Relaxed structures: I4/mcm CsN3(110) on P42/mnm SnO2(101)

3 cells of CsN3(110) on 4 of SnO2(101), with [1-10] along [010]; the film is strained by +3.4% and −4.2% in the plane and +0.3% along its normal. The learned potential PET-MAD placed the film on the substrate, for up to three pairs of terminations. DFT then relaxed up to 6 Å on each side of the interface, with the rest of the substrate held and the rest of the film rigid, and the same atoms of each slab alone.

The interface (24 Cs, 72 N, 112 O and 56 Sn atoms), relaxed in r2SCAN+rVV10:
264
Lattice="-9.5039 0 0 -4.7519 -11.4633 0 0 0 51.84" pbc="T T F"
O -13.38 -10.475 6.591
O -8.627 -10.475 6.591
O -8.009 -7.612 6.59
O -3.257 -7.612 6.59
O -8.627 -4.743 6.591
O -3.876 -4.743 6.591
O -8.009 -1.88 6.59
O -3.257 -1.88 6.59
Sn -12.061 -9.236 7.463
Sn -7.309 -9.236 7.463
Sn -9.322 -6.371 7.464
Sn -4.57 -6.371 7.464
Sn -7.309 -3.505 7.463
Sn -2.557 -3.505 7.463
Sn -9.322 -0.64 7.464
Sn -4.57 -0.64 7.464
O -10.97 -10.95 8.162
O -6.218 -10.95 8.162
O -10.415 -8.085 8.164
O -5.663 -8.085 8.164
O -10.97 -5.218 8.162
O -6.218 -5.218 8.162
O -10.415 -2.353 8.164
O -5.663 -2.353 8.164
O -12.801 -9.436 9.345
O -8.049 -9.436 9.345
O -8.584 -6.572 9.346
O -3.832 -6.572 9.346
O -8.049 -3.705 9.345
O -3.297 -3.705 9.345
O -8.584 -0.84 9.346
O -3.832 -0.84 9.346
Sn -11.848 -11.106 10.07
Sn -7.097 -11.106 10.07
Sn -9.536 -8.242 10.071
Sn -4.784 -8.242 10.071
Sn -7.097 -5.375 10.07
Sn -2.345 -5.375 10.07
Sn -9.536 -2.51 10.071
Sn -4.784 -2.51 10.071
O -10.431 -9.895 10.892
O -5.679 -9.895 10.892
O -10.956 -7.03 10.89
O -6.204 -7.03 10.89
O -10.431 -4.164 10.892
O -5.679 -4.164 10.892
O -6.204 -1.299 10.89
O -1.452 -1.299 10.89
O -12.803 -11.231 11.919
O -8.052 -11.231 11.919
O -8.58 -8.365 11.919
O -3.828 -8.365 11.919
O -8.052 -5.5 11.919
O -3.3 -5.5 11.919
O -8.58 -2.634 11.919
O -3.828 -2.634 11.919
Sn -9.504 -10.027 12.731
Sn -4.752 -10.027 12.731
Sn -11.88 -7.161 12.731
Sn -7.128 -7.161 12.731
Sn -9.504 -4.295 12.731
Sn -4.752 -4.295 12.731
Sn -7.128 -1.43 12.731
Sn -2.376 -1.43 12.731
O -10.956 -8.823 13.543
O -6.204 -8.823 13.543
O -10.427 -5.957 13.543
O -5.675 -5.957 13.543
O -6.204 -3.091 13.543
O -1.452 -3.091 13.543
O -5.676 -0.226 13.543
O -0.924 -0.226 13.543
O -13.332 -10.157 14.576
O -8.58 -10.157 14.576
O -8.052 -7.292 14.576
O -3.299 -7.292 14.576
O -8.58 -4.426 14.576
O -3.828 -4.426 14.576
O -8.052 -1.56 14.576
O -3.299 -1.56 14.576
Sn -11.88 -8.953 15.388
Sn -7.128 -8.953 15.388
Sn -9.504 -6.087 15.388
Sn -4.752 -6.087 15.388
Sn -7.128 -3.222 15.388
Sn -2.376 -3.222 15.388
Sn -9.504 -0.356 15.388
Sn -4.752 -0.356 15.388
O -10.956 -10.615 16.2
O -6.204 -10.615 16.2
O -10.427 -7.749 16.2
O -5.675 -7.749 16.2
O -10.956 -4.883 16.2
O -6.204 -4.883 16.2
O -5.675 -2.017 16.2
O -0.923 -2.017 16.2
O -12.803 -9.084 17.233
O -8.052 -9.084 17.233
O -8.58 -6.218 17.233
O -3.828 -6.218 17.233
O -8.052 -3.352 17.233
O -3.3 -3.352 17.233
O -8.58 -0.486 17.233
O -3.828 -0.486 17.233
Sn -11.88 -10.745 18.045
Sn -7.128 -10.745 18.045
Sn -9.504 -7.879 18.045
Sn -4.752 -7.879 18.045
Sn -7.128 -5.014 18.045
Sn -2.376 -5.014 18.045
Sn -9.504 -2.148 18.045
Sn -4.752 -2.148 18.045
O -10.427 -9.541 18.857
O -5.675 -9.541 18.857
O -10.956 -6.675 18.857
O -6.204 -6.675 18.857
O -10.427 -3.809 18.857
O -5.676 -3.809 18.857
O -6.204 -0.944 18.857
O -1.452 -0.944 18.857
O -12.806 -10.878 19.891
O -8.051 -10.874 19.89
O -8.577 -8.007 19.889
O -3.826 -8.012 19.891
O -8.048 -5.143 19.891
O -3.3 -5.144 19.89
O -8.579 -2.278 19.89
O -3.826 -2.277 19.89
Sn -9.472 -9.666 20.694
Sn -4.715 -9.673 20.705
Sn -11.913 -6.806 20.702
Sn -7.152 -6.803 20.698
Sn -9.47 -3.94 20.699
Sn -4.719 -3.938 20.699
Sn -7.162 -1.075 20.702
Sn -2.403 -1.071 20.697
O -10.443 -11.327 21.443
O -6.186 -8.466 21.447
O -10.441 -5.598 21.446
O -5.678 -5.602 21.448
O -1.436 -2.732 21.445
O -5.689 -11.328 21.463
O -10.943 -8.466 21.452
O -6.186 -2.728 21.455
O -13.329 -9.831 22.623
O -8.583 -9.831 22.604
O -8.037 -6.965 22.605
O -3.287 -6.961 22.622
O -8.586 -4.099 22.613
O -3.828 -4.093 22.611
O -8.043 -1.232 22.624
O -3.289 -1.228 22.607
Sn -11.69 -8.677 23.321
Sn -6.957 -8.679 23.299
Sn -9.672 -5.817 23.299
Sn -4.919 -5.806 23.314
Sn -6.947 -2.943 23.317
Sn -2.2 -2.944 23.3
Sn -4.917 -0.079 23.29
Sn -0.18 -0.079 23.328
O -10.951 -10.288 24.225
O -6.198 -10.255 24.235
O -10.394 -7.418 24.205
O -5.669 -7.413 24.21
O -6.213 -4.552 24.198
O -10.953 -4.543 24.21
O -5.659 -1.669 24.221
O -0.918 -1.692 24.22
Cs -5.604 -8.261 27.149
Cs -5.718 -0.33 27.107
Cs -10.407 -4.061 27.198
N -3.246 -6.171 28.089
N -7.977 -10.121 28.178
N -8.117 -2.052 28.202
N -7.981 -10.039 29.348
N -3.237 -6.152 29.261
N -6.829 -6.501 29.373
N -7.946 -6.13 29.377
N -9.062 -5.758 29.387
N -3.326 -2.268 29.429
N -8.047 -2.168 29.367
N -4.471 -2.001 29.387
N -11.524 -10.179 29.464
N -12.678 -9.954 29.471
N -4.328 -9.727 29.48
N -2.182 -2.539 29.474
N -3.225 -6.131 30.445
N -7.98 -9.959 30.529
N -7.983 -2.282 30.543
Cs -10.315 -8 31.379
Cs -5.624 -4.228 31.356
Cs -0.864 -0.395 31.416
Cs -5.589 -8.04 31.797
Cs -10.364 -4.207 31.783
Cs -5.603 -0.388 31.824
N -12.725 -9.938 32.71
N -7.974 -6.117 32.71
N -3.222 -2.296 32.71
N -6.855 -10.287 33.895
N -12.725 -9.939 33.892
N -7.982 -9.939 33.898
N -9.113 -9.601 33.893
N -11.607 -6.466 33.895
N -7.973 -6.118 33.892
N -3.23 -6.118 33.898
N -4.361 -5.78 33.893
N -6.855 -2.645 33.895
N -7.982 -2.297 33.898
N -3.221 -2.297 33.892
N -9.113 -1.959 33.893
N -12.729 -9.943 35.077
N -7.977 -6.122 35.077
N -3.225 -2.301 35.077
Cs -5.599 -8.034 36.108
Cs -10.351 -4.213 36.108
Cs -5.599 -0.392 36.108
Cs -10.354 -8.035 36.289
Cs -5.602 -4.214 36.289
Cs -0.85 -0.393 36.289
N -7.974 -9.938 37.316
N -3.222 -6.117 37.316
N -7.974 -2.296 37.316
N -11.607 -10.287 38.502
N -12.734 -9.939 38.504
N -7.973 -9.939 38.499
N -4.361 -9.601 38.5
N -6.855 -6.466 38.502
N -7.982 -6.118 38.504
N -3.221 -6.118 38.499
N -9.113 -5.78 38.5
N -2.103 -2.645 38.502
N -7.973 -2.297 38.499
N -3.23 -2.297 38.504
N -4.361 -1.959 38.5
N -7.977 -9.943 39.683
N -3.225 -6.122 39.683
N -7.977 -2.301 39.683
Cs -10.353 -8.034 40.656
Cs -5.601 -4.213 40.656
Cs -0.849 -0.392 40.656
Cs -5.607 -8.034 40.962
Cs -10.359 -4.213 40.962
Cs -5.607 -0.392 40.962
N -12.727 -9.93 42.063
N -7.976 -6.109 42.063
N -3.224 -2.288 42.063
N -6.827 -10.166 43.042
N -7.98 -9.946 43.048
N -11.578 -6.345 43.042
N -3.228 -6.125 43.048
N -6.827 -2.524 43.042
N -7.98 -2.304 43.048
N -9.133 -9.724 43.053
N -4.381 -5.902 43.053
N -9.133 -2.081 43.053
N -12.733 -9.948 43.241
N -7.982 -6.127 43.241
N -3.23 -2.305 43.241
N -12.74 -9.966 44.418
N -7.988 -6.144 44.418
N -3.236 -2.323 44.418
Cs -10.37 -8.044 45.206
Cs -5.619 -4.223 45.206
Cs -0.867 -0.402 45.206

The strained slab of I4/mcm CsN3(110) alone (24 Cs and 72 N atoms), relaxed in r2SCAN+rVV10:
96
Lattice="-9.5039 0 0 -4.7519 -11.4633 0 0 0 32" pbc="T T F"
Cs -5.621 -8.049 7.081
Cs -10.375 -4.224 7.085
Cs -5.621 -0.403 7.082
N -7.988 -9.971 7.768
N -3.233 -6.158 7.766
N -7.991 -2.325 7.764
N -7.98 -9.96 8.947
N -3.225 -6.139 8.945
N -7.981 -2.314 8.943
N -11.574 -10.184 9.195
N -12.725 -9.942 9.19
N -4.372 -9.701 9.187
N -6.821 -6.367 9.195
N -7.972 -6.124 9.189
N -9.123 -5.882 9.184
N -2.071 -2.536 9.195
N -3.223 -2.3 9.188
N -4.376 -2.066 9.182
N -7.972 -9.948 10.126
N -3.216 -6.12 10.123
N -7.972 -2.304 10.121
Cs -10.346 -8.033 11.216
Cs -5.596 -4.213 11.217
Cs -0.841 -0.391 11.217
Cs -5.594 -8.035 11.587
Cs -10.347 -4.214 11.584
Cs -5.594 -0.394 11.585
N -12.717 -9.941 12.513
N -7.965 -6.12 12.513
N -3.213 -2.299 12.513
N -6.847 -10.29 13.698
N -12.716 -9.942 13.695
N -7.974 -9.942 13.701
N -9.104 -9.604 13.696
N -11.599 -6.469 13.698
N -7.964 -6.121 13.695
N -3.222 -6.121 13.701
N -4.352 -5.783 13.696
N -6.847 -2.648 13.698
N -7.974 -2.3 13.701
N -3.212 -2.3 13.695
N -9.104 -1.962 13.696
N -12.72 -9.946 14.88
N -7.968 -6.125 14.88
N -3.216 -2.304 14.88
Cs -5.591 -8.037 15.911
Cs -10.343 -4.216 15.911
Cs -5.591 -0.395 15.911
Cs -10.346 -8.038 16.092
Cs -5.594 -4.217 16.092
Cs -0.842 -0.396 16.092
N -7.965 -9.941 17.119
N -3.213 -6.12 17.119
N -7.965 -2.299 17.119
N -11.599 -10.29 18.305
N -12.726 -9.942 18.307
N -7.964 -9.942 18.302
N -4.353 -9.604 18.303
N -6.847 -6.469 18.305
N -7.974 -6.121 18.307
N -3.212 -6.121 18.302
N -9.104 -5.783 18.303
N -2.095 -2.648 18.305
N -7.964 -2.3 18.302
N -3.222 -2.3 18.307
N -4.353 -1.962 18.303
N -7.968 -9.946 19.486
N -3.216 -6.125 19.486
N -7.968 -2.304 19.486
Cs -10.345 -8.037 20.459
Cs -5.593 -4.216 20.459
Cs -0.841 -0.395 20.459
Cs -5.599 -8.037 20.765
Cs -10.351 -4.216 20.765
Cs -5.599 -0.395 20.765
N -12.719 -9.933 21.866
N -7.967 -6.112 21.866
N -3.215 -2.291 21.866
N -6.818 -10.169 22.845
N -11.57 -6.348 22.845
N -6.818 -2.527 22.845
N -7.972 -9.949 22.852
N -9.125 -9.727 22.856
N -3.22 -6.128 22.852
N -4.373 -5.905 22.856
N -7.972 -2.307 22.852
N -9.125 -2.084 22.856
N -12.725 -9.951 23.044
N -7.973 -6.13 23.044
N -3.221 -2.308 23.044
N -12.732 -9.969 24.221
N -7.98 -6.147 24.221
N -3.228 -2.326 24.221
Cs -10.362 -8.047 25.009
Cs -5.61 -4.226 25.009
Cs -0.858 -0.405 25.009
